Relaxed structures: Fm-3m Au(110) on Fm-3m PbF2(110)

6 cells of Au(110) on 3 of PbF2(110), with [1-11] along [1-1-2]; the film is strained by +1.4% and +1.4% in the plane and −1.7% along its normal. The learned potential PET-MAD placed the film on the substrate, for up to three pairs of terminations. DFT then relaxed up to 6 Å on each side of the interface, with the rest of the substrate held and the rest of the film rigid, and the same atoms of each slab alone.

The interface (Au48F54Pb27), relaxed in r2SCAN+rVV10:
129
Lattice="4.1675 5.8937 0 -8.335 5.8937 0 0 0 43.2" pbc="T T F"
Pb -4.185 5.891 7.147
Pb -0.018 5.891 7.147
Pb 4.15 5.891 7.147
F -6.251 4.497 7.189
F -2.084 4.497 7.189
F 2.084 4.497 7.189
F -6.249 7.282 7.211
F -2.082 7.282 7.211
F 2.086 7.282 7.211
Pb -2.087 2.947 9.028
Pb 2.08 2.947 9.028
F -4.171 4.49 9.046
F -0.004 4.49 9.046
Pb -2.087 8.841 9.028
F -4.171 10.384 9.046
F -0.001 1.4 9.052
F -4.168 7.294 9.052
F -0.001 7.294 9.052
F -6.248 4.429 11.258
F -2.081 4.429 11.258
F 2.087 4.429 11.258
Pb -4.172 5.891 11.272
Pb -0.005 5.891 11.272
Pb 4.163 5.891 11.272
F -6.252 7.351 11.265
F -2.084 7.351 11.265
F 2.083 7.351 11.265
F 0 1.473 13.33
Pb -2.084 2.947 13.33
Pb 2.084 2.947 13.33
F -4.168 4.42 13.33
F 0 4.42 13.33
F -4.168 7.367 13.33
F 0 7.367 13.33
Pb -2.084 8.841 13.33
F -4.168 10.314 13.33
Pb 0 0 15.413
F -2.084 1.473 15.413
F -6.251 4.42 15.413
F -2.084 4.42 15.413
F 2.084 4.42 15.413
Pb -4.167 5.894 15.413
Pb 0 5.894 15.413
F -6.251 7.367 15.413
F -2.084 7.367 15.413
F 0 1.473 17.497
Pb -2.084 2.947 17.497
Pb 2.084 2.947 17.497
F -4.168 4.42 17.497
F 0 4.42 17.497
F -4.168 7.367 17.497
F 0 7.367 17.497
Pb -2.084 8.841 17.497
F -4.168 10.314 17.497
F -6.247 4.447 19.535
Pb -4.166 5.9 19.538
Pb 0.004 5.891 19.54
F 2.088 7.346 19.537
Pb -0.001 0 19.566
F -2.087 4.425 19.561
F 2.09 4.433 19.557
F -6.264 7.351 19.551
F -2.074 7.366 19.567
Pb -2.081 2.937 21.743
F -0.013 4.423 21.677
F -4.161 4.488 21.706
F 0.022 7.309 21.709
F -4.166 7.383 21.672
Pb -2.073 8.861 21.731
F -0.022 1.413 21.767
Pb 2.079 2.946 21.75
F -4.139 10.356 21.773
F -2.067 4.507 23.542
F -2.087 7.287 23.507
F 2.07 4.52 23.576
Pb -0.029 5.855 23.604
Pb -4.139 5.955 23.605
F -6.253 7.304 23.621
F -6.21 4.468 23.706
F 2.09 7.343 23.724
Pb -4.164 11.775 23.723
Au -1.893 1.622 26.202
Au 0.914 2.547 26.176
Au -6.084 4.444 26.221
Au -4.699 9.405 26.199
Au -3.254 5.444 26.319
Au -0.536 6.511 26.335
Au 1.595 5.013 27.438
Au -8.15 5.985 27.413
Au -5.378 6.935 27.437
Au -3.981 3.033 27.513
Au -1.136 4.002 27.481
Au -2.647 7.941 27.494
Au -1.874 1.546 28.97
Au 0.915 2.528 28.983
Au -6.059 4.514 28.982
Au -4.67 9.422 28.997
Au -3.261 5.478 29.059
Au -0.49 6.465 29.064
Au -3.959 3.029 30.387
Au -1.165 3.984 30.378
Au 1.608 4.991 30.37
Au -8.13 5.981 30.363
Au -5.359 6.959 30.368
Au -2.583 7.962 30.382
Au -1.875 1.559 31.839
Au 0.904 2.541 31.839
Au -6.042 4.506 31.839
Au -3.264 5.488 31.839
Au -0.485 6.471 31.839
Au -4.653 9.417 31.839
Au -3.958 3.032 33.214
Au -1.18 4.014 33.214
Au 1.599 4.997 33.214
Au -8.125 5.979 33.214
Au -5.347 6.961 33.214
Au -2.569 7.943 33.214
Au -1.877 1.554 34.803
Au 0.901 2.537 34.803
Au -6.044 4.501 34.803
Au -3.266 5.484 34.803
Au -0.488 6.466 34.803
Au -4.655 9.413 34.803
Au -3.961 3.028 36
Au -1.183 4.01 36
Au 1.595 4.992 36
Au -8.129 5.974 36
Au -5.35 6.957 36
Au -2.572 7.939 36

The strained slab of Fm-3m Au(110) alone (Au48), relaxed in r2SCAN+rVV10:
48
Lattice="4.1675 5.8937 0 -8.335 5.8937 0 0 0 23.04" pbc="T T F"
Au -1.875 1.567 6.61
Au 0.904 2.545 6.61
Au -6.041 4.515 6.609
Au -3.263 5.502 6.609
Au -0.484 6.484 6.61
Au -4.655 9.421 6.609
Au -3.955 3.045 7.826
Au -1.178 4.025 7.82
Au 1.596 5.003 7.824
Au -8.128 5.984 7.824
Au -5.348 6.968 7.83
Au -2.568 7.955 7.827
Au -1.874 1.566 9.413
Au 0.903 2.549 9.413
Au -6.041 4.514 9.413
Au -3.261 5.495 9.413
Au -0.484 6.477 9.413
Au -4.653 9.426 9.413
Au -3.958 3.039 10.764
Au -1.18 4.021 10.764
Au 1.598 5.004 10.765
Au -8.126 5.987 10.764
Au -5.347 6.969 10.765
Au -2.569 7.951 10.764
Au -1.876 1.565 12.255
Au 0.902 2.547 12.255
Au -6.043 4.512 12.255
Au -3.265 5.494 12.255
Au -0.487 6.476 12.255
Au -4.654 9.423 12.255
Au -3.959 3.038 13.63
Au -1.181 4.02 13.63
Au 1.598 5.002 13.63
Au -8.127 5.985 13.63
Au -5.348 6.967 13.63
Au -2.57 7.949 13.63
Au -1.878 1.56 15.219
Au 0.9 2.542 15.219
Au -6.046 4.507 15.219
Au -3.267 5.489 15.219
Au -0.489 6.472 15.219
Au -4.656 9.418 15.219
Au -3.962 3.033 16.416
Au -1.184 4.016 16.416
Au 1.594 4.998 16.416
Au -8.13 5.98 16.416
Au -5.352 6.963 16.416
Au -2.573 7.945 16.416
